Relaxed structures from a DFT study of these cases:
- an O vacancy with added H near the interface of amorphous Al2O3 on β-Ga2O3(-201)
- an O vacancy near the interface of amorphous Al2O3 on β-Ga2O3(-201)

They can include metastable forms and reference structures, such as a clean host or a free molecule. Learned potentials proposed many of the starting structures, and made any amorphous part.

A periodic cell (Al48Ga60HO161, charge +1), relaxed in r2SCAN:
270
Lattice="10.5862 0 0 0.3246 10.5813 0 0 0 25.3893" pbc="T T T"
Al 0.463 9.931 0.035
Ga 5.97 8.679 0.135
Ga 3.679 6.653 0.22
Ga 7.832 0.14 0.428
Ga 9.882 2.251 0.357
Ga 1.69 4.232 0.446
O 3.38 4.851 0.821
O 5.449 6.937 0.789
O 7.607 9.071 1.043
O 0.988 2.668 1.091
O 0.4 5.513 1.079
O 4.765 9.944 1.109
O 9.595 0.465 1.186
O 3.884 1.904 1.241
O 6.206 4.013 1.164
O 8.389 6.131 1.169
O 6.654 1.427 1.268
O 2.613 7.686 1.288
O 10.491 8.486 1.316
O 1.853 10.422 1.317
O 8.815 3.38 1.414
Ga 6.459 5.878 2.022
Ga 4.344 3.754 2.084
Ga 2.083 1.592 2.232
Ga 1.043 7.176 2.244
Ga 8.694 8.017 2.191
Ga 3.218 9.267 2.169
Ga 5.075 0.781 2.418
Ga 7.274 2.889 2.484
Ga 9.385 4.939 2.48
Ga 10.848 10.101 2.634
O 4.944 5.299 3.131
O 2.772 3.199 3.163
O 7.126 7.351 3.163
O 3.325 0.373 3.301
O 5.51 2.512 3.336
O 9.9 6.707 3.264
O 7.67 4.628 3.361
O 2.075 6.023 3.432
O 4.292 8.181 3.428
O 1.498 8.822 3.41
O 0.636 1.065 3.49
O 9.266 9.436 3.464
O 6.458 10.247 3.519
O 8.328 1.756 3.605
O 10.525 3.921 3.573
Ga 3.789 6.486 3.951
Ga 5.993 8.525 4.019
Ga 10.016 2.253 4.143
Ga 1.666 4.346 4.062
Ga 7.8 0.091 4.158
Ga 9.765 6.871 5.131
Ga 3.212 0.504 5.155
Ga 5.391 2.63 5.19
Ga 7.568 4.757 5.205
Ga 1.398 8.941 5.247
O 4.907 0.945 5.736
O 9.272 5.197 5.734
O 7.082 3.072 5.761
O 0.859 7.27 5.753
O 3.079 9.422 5.769
O 4.236 3.823 5.938
O 1.505 4.47 5.928
O 6.419 5.955 5.942
O 3.673 6.594 5.865
O 5.875 8.702 5.91
O 7.699 0.246 6.003
O 2.075 1.698 5.955
O 9.882 2.372 5.994
O 8.623 8.044 5.957
O 10.811 10.151 5.986
Ga 4.861 5.371 6.925
Ga 1.919 6.215 6.944
Ga 4.115 8.341 6.946
Ga 0.525 1.117 6.975
Ga 8.121 2.007 7.005
Ga 2.691 3.232 6.958
Ga 10.306 4.121 6.969
Ga 7.065 7.479 6.956
Ga 9.248 9.577 6.983
Ga 6.27 10.466 6.985
O 9.336 0.76 8.003
O 6.564 1.426 8.023
O 0.933 2.876 7.979
O 8.752 3.544 8.014
O 3.118 5.002 7.975
O 0.375 5.632 7.998
O 5.289 7.109 7.972
O 2.552 7.756 7.977
O 7.481 9.219 8.008
O 4.741 9.868 8.014
O 1.562 0.056 8.231
O 3.722 2.172 8.21
O 5.897 4.315 8.198
O 8.1 6.409 8.205
O 10.285 8.52 8.228
Ga 3.261 0.486 8.785
Ga 5.405 2.64 8.75
Ga 7.59 4.741 8.764
Ga 9.803 6.829 8.753
Ga 1.402 8.949 8.761
Ga 9.23 0.881 9.848
Ga 0.807 3.01 9.828
Ga 2.982 5.131 9.833
Ga 5.181 7.234 9.829
Ga 7.393 9.331 9.873
O 0.331 1.333 10.419
O 2.494 3.452 10.401
O 4.668 5.569 10.42
O 6.88 7.65 10.394
O 9.07 9.798 10.448
O 8.05 2.053 10.646
O 5.289 2.756 10.626
O 10.223 4.196 10.597
O 7.473 4.846 10.638
O 9.698 6.963 10.619
O 1.296 9.08 10.636
O 3.177 0.607 10.653
O 1.841 6.323 10.655
O 4.078 8.411 10.705
O 6.275 10.527 10.717
Ga 1.382 0.256 11.635
Ga 6.463 1.56 11.608
Ga 3.53 2.374 11.636
Ga 8.689 3.618 11.626
Ga 0.271 5.728 11.633
Ga 7.907 6.567 11.601
Ga 10.137 8.715 11.646
Ga 5.682 4.51 11.677
Ga 2.466 7.854 11.662
Ga 4.739 9.931 11.725
O 2.005 1.779 12.65
O 4.122 3.917 12.65
O 8.578 8.108 12.581
O 10.703 10.271 12.647
O 4.798 1.135 12.724
O 6.925 3.251 12.703
O 9.124 5.374 12.689
O 6.309 6.039 12.668
O 2.919 9.589 12.686
H 7.618 0.494 12.832
O 9.679 2.52 12.831
O 1.255 4.636 12.841
O 0.694 7.537 12.789
O 3.4 6.793 12.959
O 5.818 8.81 12.958
Ga 9.107 0.831 13.306
Ga 0.788 2.944 13.369
Ga 2.926 5.081 13.436
Ga 5.081 7.204 13.438
Ga 7.447 8.51 13.874
Al 2.81 9.737 14.445
Al 4.703 1.192 14.533
Al 6.901 3.381 14.501
Al 9.134 5.518 14.486
Al 0.543 7.674 14.61
O 6.348 1.742 14.937
O 4.46 10.145 14.945
O 8.548 3.927 15.02
O 7.888 6.757 14.975
O 1.327 0.293 15.125
O 10.725 6.01 15.106
O 9.078 0.969 15.164
O 0.745 2.951 15.207
O 5.659 4.519 15.159
O 2.145 8.266 15.176
O 2.867 5.055 15.25
O 5.333 7.39 15.314
O 3.561 2.316 15.355
O 9.963 8.809 15.432
O 7.305 9.508 15.363
Al 6.429 6.057 15.816
Al 1.881 1.771 16.013
Al 7.324 0.753 16.144
Al 4.064 3.92 16.087
Al 10.625 10.425 16.066
Al 9.648 2.793 16.191
Al 5.539 9.087 16.213
Al 1.347 5.173 16.437
Al 8.491 8.568 16.694
O 5.603 0.202 17.033
O 7.964 2.354 16.991
Al 2.33 8.334 16.988
O 0.105 1.416 17.091
O 10.469 4.208 17.183
O 7.012 5.315 17.278
O 1.486 6.801 17.34
O 3.94 9.079 17.276
O 8.664 10.304 17.338
O 2.646 4.176 17.414
O 6.754 8.166 17.404
O 1.045 9.515 17.425
O 2.591 1.079 17.555
O 5.116 3.605 17.653
O 9.299 7.261 17.71
Al 4.075 0.185 17.929
Al 6.982 3.446 18.061
Al 1.05 0.476 18.289
Al 8.204 5.992 18.353
Al 3.804 4.146 18.719
Al 0.342 7.425 18.723
Al 7.752 0.55 18.916
Al 10.195 4.118 18.919
O 8.437 4.292 18.966
O 6.614 1.947 19.141
Al 6.588 8.282 19.178
O 10.678 5.76 19.56
O 2.077 7.914 19.612
O 4.368 0.462 19.674
O 4.155 5.584 19.665
O 7.462 6.809 19.729
O 4.885 8.357 19.735
O 0.451 2.883 19.849
O 7.515 9.639 19.771
O 9.126 0.706 19.934
O 10.284 8.603 19.924
O 1.149 0.186 19.953
O 3.482 2.954 19.983
Al 3.578 7.19 20.142
Al 5.21 2.091 20.283
Al 1.933 3.074 20.813
Al 4.397 9.74 20.815
Al 10.522 1.284 20.928
Al 1.214 9.122 20.861
Al 9.051 9.602 20.91
O 5.807 3.732 20.97
Al 5.013 5.305 21.349
Al 0.312 5.818 21.316
Al 7.975 6.49 21.408
O 1.657 4.661 21.666
O 9.229 5.232 21.839
O 4.067 6.862 21.818
O 2.897 9.43 21.771
O 8.64 8.026 21.939
O 10.6 10.238 21.936
O 5.404 1.48 21.972
O 1.569 1.829 21.951
O 0.896 7.325 21.999
O 6.391 6.247 22.078
O 5.528 9.325 22.098
O 9.497 2.211 22.252
O 8.142 10.549 22.34
Al 6.155 0.072 22.76
Al 5.605 3.139 22.772
O 4.279 4.403 22.767
Al 5.471 7.646 22.842
Al 8.888 3.735 22.912
Al 9.256 0.65 23.239
Al 2.639 4.756 23.175
O 7.19 3.703 23.498
Al 3.096 9.406 23.568
Al 1.734 1.717 23.68
Al 0.974 7.367 23.737
Al 8.62 8.284 23.693
O 6.909 7.96 24
O 3.053 0.529 24.1
O 2.054 3.402 24.153
O 2.184 6.128 24.218
O 9.862 7.034 24.245
O 4.259 8.154 24.198
O 1.52 8.947 24.266
O 0.237 1.022 24.365
O 5.271 2.413 24.412
O 9.755 4.145 24.416
O 9.411 9.721 24.415
O 6.196 10.495 24.512
O 8.261 1.667 24.684
Al 4.486 0.968 25.149
Al 6.82 2.875 25.154
Al 9.584 5.653 25.305

A periodic cell (Al48Ga60HO161, charge +1), relaxed in r2SCAN:
270
Lattice="10.5862 0 0 0.3246 10.5813 0 0 0 25.3893" pbc="T T T"
Al 0.461 9.932 0.029
Ga 5.971 8.678 0.126
Ga 3.68 6.656 0.212
Ga 9.881 2.254 0.346
Ga 7.83 0.14 0.421
Ga 1.69 4.235 0.437
O 3.377 4.856 0.83
O 5.447 6.941 0.795
O 7.601 9.076 1.049
O 0.985 2.675 1.096
O 0.397 5.513 1.081
O 4.764 9.947 1.109
O 9.593 0.466 1.186
O 3.881 1.908 1.24
O 6.21 4.016 1.16
O 8.389 6.133 1.169
O 6.653 1.427 1.272
O 2.613 7.684 1.29
O 10.488 8.487 1.318
O 1.849 10.425 1.318
O 8.823 3.381 1.42
Ga 6.461 5.88 2.017
Ga 4.343 3.758 2.083
Ga 2.08 1.598 2.227
Ga 1.042 7.177 2.24
Ga 8.694 8.019 2.184
Ga 3.216 9.271 2.159
Ga 5.073 0.787 2.411
Ga 7.275 2.894 2.475
Ga 9.391 4.939 2.475
Ga 10.846 10.106 2.629
O 4.947 5.302 3.136
O 2.773 3.201 3.175
O 7.127 7.353 3.165
O 3.32 0.381 3.297
O 5.509 2.523 3.332
O 9.9 6.707 3.265
O 7.673 4.633 3.36
O 2.072 6.031 3.442
O 4.285 8.189 3.427
O 1.494 8.825 3.411
O 0.635 1.068 3.497
O 9.265 9.438 3.467
O 6.452 10.258 3.521
O 8.325 1.769 3.61
O 10.522 3.93 3.59
Ga 3.789 6.492 3.948
Ga 5.989 8.532 4.003
Ga 7.798 0.099 4.143
Ga 10.015 2.258 4.145
Ga 1.666 4.351 4.067
Ga 3.191 0.525 5.144
Ga 9.766 6.874 5.127
Ga 5.379 2.655 5.179
Ga 7.566 4.764 5.199
Ga 1.395 8.949 5.243
O 4.887 0.971 5.724
O 7.07 3.087 5.769
O 9.261 5.211 5.754
O 0.85 7.284 5.765
O 3.071 9.442 5.772
O 4.226 3.842 5.943
O 1.495 4.49 5.941
O 6.417 5.96 5.946
O 3.675 6.612 5.869
O 5.867 8.713 5.896
O 7.695 0.261 5.991
O 2.062 1.717 5.963
O 9.872 2.383 6.001
O 8.622 8.046 5.957
O 10.809 10.159 5.992
Ga 4.853 5.388 6.928
Ga 7.06 7.483 6.939
Ga 4.112 8.354 6.939
Ga 6.254 10.487 6.94
Ga 0.513 1.133 6.981
Ga 8.113 2.017 7.002
Ga 2.68 3.252 6.964
Ga 10.298 4.137 6.981
Ga 1.909 6.23 6.954
Ga 9.249 9.584 6.967
O 9.319 0.765 8.011
O 6.553 1.434 8.019
O 0.92 2.898 7.992
O 8.746 3.549 8.033
O 3.114 5.027 7.985
O 0.361 5.649 8.028
O 5.301 7.136 7.98
O 2.549 7.77 7.975
O 7.467 9.234 7.957
O 4.741 9.89 8.003
O 1.548 0.068 8.23
O 3.711 2.192 8.206
O 5.892 4.333 8.201
O 8.079 6.432 8.24
O 10.268 8.53 8.247
Ga 5.394 2.656 8.742
Ga 3.248 0.504 8.766
Ga 7.583 4.75 8.769
Ga 9.785 6.844 8.788
Ga 1.396 8.958 8.756
Ga 0.787 3.05 9.842
Ga 2.984 5.174 9.844
Ga 5.204 7.275 9.838
Ga 7.343 9.411 9.771
Ga 9.221 0.885 9.859
O 0.318 1.359 10.407
O 2.481 3.494 10.394
O 4.68 5.613 10.419
O 6.903 7.728 10.446
O 9.024 9.798 10.437
O 3.147 0.653 10.636
O 5.268 2.812 10.617
O 4.06 8.462 10.642
O 1.286 9.082 10.63
O 5.922 0.015 10.66
O 8.04 2.036 10.696
O 10.214 4.22 10.665
O 7.479 4.833 10.654
O 1.842 6.349 10.695
O 9.66 6.979 10.677
Ga 6.409 1.62 11.595
Ga 3.495 2.441 11.649
Ga 7.915 6.47 11.643
Ga 10.168 8.732 11.62
Ga 1.347 0.294 11.652
Ga 8.686 3.596 11.677
Ga 5.66 4.552 11.703
Ga 0.282 5.752 11.711
Ga 2.509 7.88 11.667
Ga 4.66 10.009 11.652
H 7.783 8.526 11.835
O 1.982 1.817 12.641
O 8.386 8.283 12.567
O 10.672 10.29 12.606
O 4.77 1.203 12.712
O 6.912 3.27 12.727
O 4.111 3.975 12.653
O 6.334 6.085 12.663
O 2.878 9.62 12.673
O 9.118 5.421 12.781
O 0.636 7.539 12.803
O 5.795 9.023 12.848
O 9.661 2.489 12.855
O 1.296 4.659 12.873
O 3.522 6.877 12.954
Ga 9.022 0.791 13.328
Ga 0.772 2.968 13.404
Ga 2.969 5.184 13.471
Ga 5.242 7.359 13.454
Ga 7.408 9.792 13.477
Al 4.653 1.229 14.535
Al 6.892 3.378 14.547
Al 2.783 9.743 14.452
Al 9.139 5.506 14.619
Al 0.557 7.654 14.631
O 6.316 1.73 14.947
O 4.445 10.166 14.924
O 8.548 3.885 15.049
O 1.292 0.271 15.139
O 0.188 5.982 15.117
O 9.073 0.996 15.191
O 0.733 2.939 15.227
O 5.672 4.532 15.197
O 2.158 8.248 15.167
O 2.886 5.077 15.275
O 8.011 6.698 15.299
O 5.348 7.399 15.3
O 7.254 9.534 15.294
O 3.522 2.329 15.357
O 9.966 8.775 15.39
Al 6.434 6.085 15.914
Al 1.845 1.736 16.024
Al 4.058 3.917 16.107
Al 7.296 0.705 16.171
Al 9.63 2.743 16.205
Al 5.556 9.075 16.177
Al 10.497 10.38 16.165
Al 8.449 8.316 16.441
Al 1.351 5.161 16.455
O 7.941 2.306 17.026
Al 2.332 8.322 16.985
O 5.614 0.169 17.056
O 0.097 1.394 17.123
O 10.461 4.188 17.185
O 1.49 6.792 17.342
O 6.74 8.104 17.345
O 3.943 9.066 17.254
O 8.709 10.229 17.27
O 2.638 4.171 17.429
O 6.93 5.264 17.385
O 1.029 9.478 17.442
O 2.59 1.051 17.554
O 5.088 3.53 17.662
O 9.301 7.201 17.701
Al 4.075 0.157 17.93
Al 6.965 3.415 18.096
Al 1.058 0.442 18.295
Al 8.208 5.944 18.367
Al 3.8 4.114 18.729
Al 0.317 7.416 18.698
Al 7.782 0.516 18.866
Al 10.206 4.097 18.922
O 8.451 4.252 18.986
Al 6.615 8.262 19.126
O 6.623 1.907 19.162
O 10.691 5.741 19.557
O 2.096 7.905 19.613
O 4.362 0.44 19.675
O 4.164 5.559 19.662
O 7.475 6.799 19.726
O 4.911 8.336 19.715
O 7.531 9.619 19.736
O 9.139 0.68 19.913
O 0.459 2.864 19.856
O 10.292 8.579 19.928
O 1.161 0.166 19.96
O 3.482 2.931 20
Al 3.596 7.172 20.121
Al 5.212 2.06 20.283
Al 1.934 3.059 20.821
Al 4.406 9.708 20.804
Al 10.527 1.266 20.917
Al 1.226 9.098 20.854
Al 9.055 9.588 20.889
O 5.81 3.714 20.966
Al 5.024 5.292 21.34
Al 0.322 5.811 21.308
Al 7.982 6.484 21.401
O 1.66 4.649 21.67
O 9.238 5.228 21.842
O 4.08 6.854 21.805
O 2.907 9.416 21.772
O 8.643 8.019 21.935
O 10.6 10.227 21.934
O 5.4 1.467 21.979
O 1.568 1.815 21.958
O 0.905 7.315 22
O 6.402 6.231 22.08
O 5.535 9.309 22.095
O 9.495 2.201 22.247
O 8.142 10.536 22.332
Al 6.156 0.059 22.753
Al 5.606 3.129 22.763
O 4.287 4.399 22.766
Al 5.478 7.632 22.832
Al 8.891 3.728 22.902
Al 9.258 0.639 23.224
Al 2.645 4.75 23.17
O 7.192 3.697 23.493
Al 3.099 9.399 23.562
Al 1.736 1.71 23.681
Al 0.976 7.361 23.735
Al 8.622 8.282 23.683
O 6.913 7.954 24.001
O 3.053 0.52 24.105
O 2.061 3.396 24.155
O 2.186 6.118 24.222
O 9.864 7.033 24.246
O 4.262 8.144 24.197
O 1.523 8.941 24.269
O 0.237 1.02 24.368
O 5.269 2.413 24.412
O 9.754 4.136 24.418
O 9.409 9.72 24.415
O 6.198 10.491 24.511
O 8.258 1.667 24.686
Al 4.486 0.967 25.143
Al 6.819 2.876 25.144
Al 9.582 5.651 25.3

A periodic cell (Al48Ga60HO161, net moment 1 μB), relaxed in r2SCAN:
270
Lattice="10.5862 0 0 0.3246 10.5813 0 0 0 25.3893" pbc="T T T"
Al 0.46 9.931 0.029
Ga 5.968 8.68 0.123
Ga 3.678 6.655 0.217
Ga 9.876 2.252 0.346
Ga 7.827 0.143 0.418
Ga 1.688 4.232 0.445
O 3.379 4.853 0.811
O 5.447 6.941 0.778
O 7.605 9.074 1.029
O 0.981 2.667 1.08
O 0.399 5.514 1.066
O 4.762 9.952 1.094
O 9.588 0.468 1.174
O 3.879 1.909 1.23
O 6.203 4.017 1.15
O 8.387 6.133 1.155
O 6.651 1.433 1.253
O 2.607 7.693 1.275
O 10.487 8.493 1.304
O 1.846 10.428 1.308
O 8.807 3.386 1.397
Ga 6.456 5.882 2.016
Ga 4.34 3.76 2.079
Ga 2.076 1.599 2.227
Ga 1.038 7.186 2.24
Ga 8.689 8.024 2.185
Ga 3.212 9.275 2.162
Ga 5.067 0.79 2.414
Ga 7.269 2.896 2.476
Ga 9.378 4.946 2.474
Ga 10.84 10.112 2.629
O 4.938 5.308 3.119
O 7.119 7.359 3.15
O 2.761 3.21 3.152
O 3.315 0.384 3.291
O 5.503 2.523 3.324
O 9.893 6.716 3.254
O 7.663 4.636 3.35
O 2.07 6.032 3.421
O 4.286 8.191 3.412
O 1.49 8.832 3.403
O 0.626 1.076 3.484
O 9.257 9.446 3.454
O 6.453 10.256 3.506
O 8.322 1.765 3.596
O 10.517 3.928 3.565
Ga 3.784 6.496 3.948
Ga 5.987 8.534 4.015
Ga 1.658 4.358 4.062
Ga 7.791 0.101 4.158
Ga 10.007 2.264 4.151
Ga 3.19 0.532 5.147
Ga 9.749 6.888 5.126
Ga 5.373 2.655 5.18
Ga 7.552 4.776 5.199
Ga 1.38 8.961 5.244
O 4.888 0.97 5.724
O 9.255 5.215 5.735
O 0.841 7.29 5.749
O 7.065 3.092 5.758
O 3.062 9.447 5.761
O 2.049 1.724 5.949
O 4.218 3.85 5.928
O 1.482 4.497 5.928
O 6.404 5.982 5.926
O 3.66 6.62 5.858
O 5.862 8.727 5.902
O 7.682 0.269 6.002
O 9.858 2.393 6
O 8.607 8.065 5.953
O 10.79 10.172 5.985
Ga 2.665 3.264 6.949
Ga 4.845 5.402 6.915
Ga 1.897 6.24 6.949
Ga 4.1 8.365 6.939
Ga 0.501 1.141 6.979
Ga 8.101 2.032 7.013
Ga 10.28 4.148 6.984
Ga 7.051 7.497 6.952
Ga 9.233 9.593 6.985
Ga 6.253 10.491 6.973
O 9.31 0.778 8.016
O 6.541 1.454 8.027
O 0.907 2.903 7.987
O 8.729 3.566 8.039
O 3.104 5.03 7.973
O 0.353 5.657 8.016
O 5.282 7.14 7.968
O 2.535 7.78 7.968
O 7.463 9.242 8.002
O 4.725 9.898 8.005
O 1.532 0.078 8.232
O 3.691 2.206 8.195
O 5.884 4.359 8.194
O 8.077 6.439 8.227
O 10.26 8.541 8.248
Ga 5.373 2.685 8.716
Ga 3.235 0.516 8.758
Ga 7.572 4.772 8.798
Ga 9.78 6.85 8.787
Ga 1.387 8.964 8.768
Ga 0.773 3.052 9.835
Ga 2.97 5.173 9.832
Ga 5.174 7.276 9.824
Ga 9.211 0.893 9.863
Ga 7.372 9.358 9.854
O 0.308 1.367 10.432
O 2.466 3.495 10.404
O 4.656 5.62 10.434
O 6.862 7.693 10.444
O 9.038 9.817 10.483
O 3.15 0.659 10.634
O 5.246 2.831 10.597
O 4.028 8.461 10.638
O 1.269 9.099 10.641
O 8.05 2.039 10.744
O 10.202 4.228 10.651
O 7.456 4.875 10.682
O 1.825 6.35 10.671
O 9.666 6.985 10.668
O 6.268 10.572 10.718
Ga 6.378 1.651 11.547
Ga 1.37 0.282 11.621
Ga 3.495 2.444 11.642
Ga 4.656 9.993 11.643
Ga 8.666 3.657 11.679
Ga 5.675 4.578 11.694
Ga 0.265 5.759 11.68
Ga 7.895 6.625 11.701
Ga 2.472 7.877 11.659
Ga 10.118 8.711 11.657
O 10.715 10.272 12.642
O 4.781 1.197 12.707
O 1.993 1.809 12.656
O 6.909 3.261 12.731
O 4.125 3.967 12.661
O 6.331 6.071 12.723
O 8.552 8.168 12.68
O 2.888 9.625 12.674
O 9.11 5.41 12.778
O 0.693 7.536 12.795
O 9.693 2.559 12.868
O 1.291 4.68 12.864
O 5.717 8.937 12.864
H 7.674 0.284 12.972
O 3.468 6.861 12.96
Ga 9.244 0.867 13.371
Ga 0.817 3 13.397
Ga 2.963 5.162 13.458
Ga 5.166 7.285 13.474
Ga 7.41 9.312 13.454
Al 2.785 9.741 14.443
Al 4.674 1.21 14.516
Al 6.893 3.372 14.535
Al 9.138 5.505 14.598
Al 0.563 7.647 14.607
O 6.336 1.717 14.938
O 4.446 10.158 14.935
O 1.288 0.259 15.146
O 8.546 3.883 15.067
O 0.187 5.979 15.121
O 9.067 0.966 15.186
O 0.738 2.927 15.229
O 5.673 4.515 15.212
O 2.162 8.246 15.17
O 2.884 5.056 15.269
O 8.011 6.688 15.32
O 5.338 7.376 15.324
O 7.271 9.505 15.267
O 3.538 2.31 15.356
O 9.981 8.759 15.409
Al 6.434 6.064 15.919
Al 1.858 1.725 16.012
Al 7.301 0.683 16.139
Al 4.061 3.901 16.102
Al 9.641 2.756 16.222
Al 5.552 9.059 16.176
Al 10.498 10.357 16.189
Al 1.359 5.162 16.448
Al 8.463 8.291 16.45
O 5.631 0.15 17.045
O 7.956 2.281 17.036
Al 2.336 8.319 16.979
O 0.091 1.384 17.126
O 10.474 4.185 17.191
O 1.501 6.787 17.346
O 6.75 8.102 17.346
O 3.947 9.062 17.259
O 8.717 10.213 17.252
O 2.645 4.168 17.429
O 6.927 5.253 17.398
O 2.596 1.049 17.55
O 1.038 9.473 17.456
O 5.092 3.511 17.665
O 9.309 7.187 17.712
Al 4.086 0.154 17.918
Al 6.97 3.404 18.093
Al 1.066 0.445 18.297
Al 8.21 5.936 18.373
Al 3.806 4.109 18.727
Al 0.33 7.411 18.703
Al 7.793 0.521 18.846
Al 10.218 4.098 18.927
O 8.462 4.244 18.985
Al 6.622 8.264 19.125
O 6.628 1.903 19.161
O 10.703 5.738 19.561
O 2.1 7.901 19.616
O 4.369 0.438 19.664
O 4.17 5.557 19.656
O 7.479 6.799 19.727
O 4.916 8.335 19.708
O 7.542 9.622 19.721
O 9.152 0.682 19.893
O 0.47 2.862 19.854
O 10.298 8.579 19.925
O 1.171 0.166 19.961
O 3.485 2.929 20
Al 3.603 7.17 20.116
Al 5.216 2.06 20.278
Al 1.94 3.06 20.826
Al 4.411 9.708 20.797
Al 10.532 1.266 20.915
Al 1.23 9.096 20.857
Al 9.059 9.593 20.884
O 5.815 3.713 20.959
Al 5.028 5.291 21.338
Al 0.326 5.812 21.313
Al 7.985 6.489 21.404
O 1.664 4.651 21.671
O 9.239 5.229 21.835
O 4.086 6.853 21.798
O 2.914 9.417 21.767
O 8.644 8.025 21.933
O 10.602 10.23 21.925
O 5.398 1.466 21.971
O 1.571 1.815 21.959
O 0.905 7.32 21.998
O 6.404 6.23 22.077
O 5.549 9.307 22.077
O 9.497 2.203 22.234
O 8.145 10.549 22.313
Al 6.161 0.06 22.746
Al 5.608 3.126 22.762
O 4.287 4.395 22.757
Al 5.48 7.636 22.829
Al 8.89 3.727 22.898
Al 9.257 0.642 23.222
Al 2.649 4.75 23.175
O 7.192 3.696 23.486
Al 3.1 9.404 23.561
Al 1.737 1.712 23.685
Al 0.978 7.364 23.735
Al 8.624 8.279 23.686
O 6.914 7.954 23.992
O 3.055 0.524 24.099
O 2.061 3.398 24.152
O 2.193 6.128 24.208
O 9.865 7.03 24.237
O 4.265 8.154 24.182
O 1.522 8.947 24.259
O 0.235 1.019 24.357
O 5.272 2.409 24.404
O 9.756 4.139 24.403
O 9.411 9.72 24.401
O 6.199 10.49 24.497
O 8.259 1.663 24.669
Al 4.49 0.963 25.145
Al 6.819 2.875 25.148
Al 9.582 5.647 25.297
